Relaxed surfaces of La4S2I3 (P-3m1)

Miller indices refer to the conventional cell with roughly a = 4.3 Å, c = 18.0 Å. A slab's termination, or an adsorbate's site, needn't be the most stable one. Unless it was free, the lattice is the bulk crystal's, which may come from another functional.

A (0001) slab with I beyond the crystal's formula (I4La4S2), relaxed in r2SCAN+rVV10:
10
Lattice="4.2574 0 0 -2.1287 3.687 0 0 0 33.9915" pbc="T T F"
I 0 0 7.918
La 0 2.458 10.07
S 2.129 1.229 11.607
La 0 0 13.145
I 0 2.458 15.293
I 2.129 1.229 18.698
La 0 0 20.847
S 0 2.458 22.384
La 2.129 1.229 23.922
I 0 0 26.073
